Relaxed structures: SrGaBi

Films of SrGaBi were cut with (010), (100) or (110) faces. Each has the bulk's composition, and bare surfaces. Indices refer to the conventional cell of the ordered crystal (Pnma). The in-plane lattice was held at the bulk's, and all atoms relaxed.

SrGaBi (Pnma), relaxed in r2SCAN+SOC:
{"group": "Pnma", "cell": {"a": 8.504, "b": 4.878, "c": 9.337}, "sites": [["Bi", "4c", 0.1693, 0.25, 0.1743], ["Ga", "4c", 0.0044, 0.75, 0.558], ["Sr", "4c", 0.1096, 0.25, 0.8193]]}

The (010) surface of SrGaBi (Pnma), 9.7 Å film, relaxed in r2SCAN:
24
Lattice="9.3309 0 0 0 8.4909 0 0 0 20.3029" pbc="T T F"
Bi 6.394 2.883 6.204
Bi 7.602 7.128 6.204
Ga 5.251 0.228 6.498
Ga 8.745 4.473 6.498
Sr 3.149 3.123 6.712
Sr 1.517 7.368 6.712
Sr 7.669 1.034 8.8
Sr 6.327 5.28 8.8
Ga 0.514 4.228 8.919
Ga 4.152 8.474 8.919
Bi 1.625 1.374 9.028
Bi 3.04 5.619 9.028
Bi 6.291 2.871 11.275
Bi 7.706 7.117 11.275
Ga 5.179 0.017 11.384
Ga 8.817 4.263 11.384
Sr 3.004 3.211 11.503
Sr 1.662 7.457 11.503
Sr 7.814 1.123 13.591
Sr 6.182 5.368 13.591
Ga 0.585 4.018 13.805
Ga 4.08 8.263 13.805
Bi 1.729 1.363 14.099
Bi 2.937 5.608 14.099

The (010) surface of SrGaBi (Pnma), 9.7 Å film, relaxed in PBEsol:
24
Lattice="9.2394 0 0 0 8.3427 0 0 0 20.3029" pbc="T T F"
Bi 6.354 2.865 6.17
Bi 7.506 7.036 6.17
Ga 5.156 0.232 6.501
Ga 8.703 4.404 6.501
Sr 3.137 3.016 6.785
Sr 1.482 7.188 6.785
Sr 7.574 1.047 8.768
Sr 6.285 5.218 8.768
Ga 0.503 4.163 8.932
Ga 4.116 8.334 8.932
Bi 1.578 1.33 9.094
Bi 3.042 5.501 9.094
Bi 6.198 2.842 11.209
Bi 7.662 7.013 11.209
Ga 5.123 0.008 11.37
Ga 8.736 4.18 11.37
Sr 2.955 3.124 11.535
Sr 1.665 7.296 11.535
Sr 7.757 1.155 13.518
Sr 6.102 5.326 13.518
Ga 0.536 3.939 13.802
Ga 4.083 8.11 13.802
Bi 1.734 1.307 14.133
Bi 2.886 5.478 14.133

The (100) surface of SrGaBi (Pnma), 12.5 Å film, relaxed in r2SCAN:
18
Lattice="4.8979 0 0 0 9.3309 0 0 0 24.2087" pbc="T T F"
Bi 3.673 6.126 6.146
Sr 3.673 2.802 7.072
Ga 3.673 8.468 7.516
Ga 1.224 0.027 8.34
Sr 1.224 6.058 8.618
Bi 1.224 2.727 9.298
Bi 3.673 7.659 10.509
Sr 3.673 1.626 11.348
Ga 1.224 4.069 12.108
Ga 3.673 5.262 12.1
Sr 1.224 7.705 12.861
Bi 1.224 1.672 13.7
Bi 3.673 6.604 14.911
Sr 3.673 3.273 15.59
Ga 3.673 9.304 15.869
Ga 1.224 0.863 16.692
Sr 1.224 6.529 17.137
Bi 1.224 3.205 18.063

The (100) surface of SrGaBi (Pnma), 12.5 Å film, relaxed in PBEsol:
18
Lattice="4.8683 0 0 0 9.2394 0 0 0 24.2087" pbc="T T F"
Bi 3.651 5.908 6.277
Sr 3.651 2.623 7.187
Ga 3.651 8.306 7.552
Ga 1.217 9.117 8.523
Sr 1.217 5.874 8.713
Bi 1.217 2.612 9.398
Bi 3.651 7.611 10.482
Sr 3.651 1.618 11.427
Ga 1.217 4.054 12.114
Ga 3.651 5.185 12.094
Sr 1.217 7.622 12.782
Bi 1.217 1.628 13.726
Bi 3.651 6.628 14.811
Sr 3.651 3.366 15.495
Ga 3.651 0.122 15.685
Ga 1.217 0.933 16.657
Sr 1.217 6.617 17.022
Bi 1.217 3.332 17.932

The (110) surface of SrGaBi (Pnma), 8.4 Å film, relaxed in r2SCAN:
24
Lattice="9.8021 0 0 0 9.3309 0 0 0 20.7516" pbc="T T F"
Bi 7.276 6.268 6.412
Sr 6.376 3.015 6.765
Ga 5.796 8.657 7.163
Bi 9.218 1.996 7.861
Ga 9.464 4.835 7.912
Sr 9.688 8.034 7.864
Bi 3.217 7.749 8.355
Sr 2.542 1.698 9.082
Ga 2.041 5.205 9.125
Ga 6.945 0.556 9.245
Sr 6.04 6.335 9.639
Bi 5.456 3.007 9.965
Bi 9.326 6.323 10.786
Sr 8.741 2.996 11.113
Ga 7.836 8.775 11.507
Ga 2.938 4.126 11.626
Sr 2.437 7.633 11.669
Bi 1.763 1.582 12.397
Ga 5.317 4.496 12.84
Sr 5.094 1.297 12.888
Bi 5.564 7.335 12.891
Ga 8.986 0.674 13.589
Sr 8.405 6.316 13.987
Bi 7.506 3.063 14.34

The (110) surface of SrGaBi (Pnma), 8.4 Å film, relaxed in PBEsol:
24
Lattice="9.6592 0 0 0 9.2394 0 0 0 20.7516" pbc="T T F"
Bi 7.15 6.212 6.444
Sr 6.244 2.995 6.802
Ga 5.691 8.598 7.191
Bi 9.072 1.998 7.877
Sr 9.514 7.985 7.917
Ga 9.284 4.822 7.953
Bi 3.158 7.675 8.37
Sr 2.513 1.673 9.087
Ga 2.032 5.12 9.123
Ga 6.832 0.555 9.259
Sr 5.942 6.286 9.649
Bi 5.369 3.005 9.985
Bi 9.197 6.235 10.767
Sr 8.625 2.954 11.103
Ga 7.735 8.684 11.493
Ga 2.875 4.119 11.629
Sr 2.394 7.566 11.665
Bi 1.749 1.564 12.382
Sr 5.052 1.254 12.834
Ga 5.282 4.417 12.798
Bi 5.494 7.241 12.874
Ga 8.876 0.642 13.56
Sr 8.322 6.244 13.95
Bi 7.416 3.028 14.307

The (110) surface of SrGaBi (Pnma), 8.4 Å film, relaxed in r2SCAN+SOC:
24
Lattice="9.8046 0 0 0 9.3373 0 0 0 20.7516" pbc="T T F"
Bi 7.273 6.253 6.411
Sr 6.411 2.974 6.763
Ga 5.79 8.708 7.119
Bi 9.244 1.964 7.877
Ga 9.488 4.8 7.926
Sr 9.677 8.016 7.891
Bi 3.211 7.765 8.371
Sr 2.569 1.702 9.065
Ga 2.03 5.219 9.165
Ga 6.923 0.518 9.251
Sr 6.037 6.366 9.63
Bi 5.475 3.032 9.949
Bi 9.31 6.305 10.803
Sr 8.748 2.971 11.122
Ga 7.862 8.819 11.501
Ga 2.95 4.119 11.586
Sr 2.412 7.635 11.686
Bi 1.77 1.573 12.381
Ga 5.298 4.537 12.826
Sr 5.109 1.321 12.86
Bi 5.542 7.374 12.874
Ga 8.995 0.629 13.632
Sr 8.374 6.363 13.989
Bi 7.512 3.084 14.341
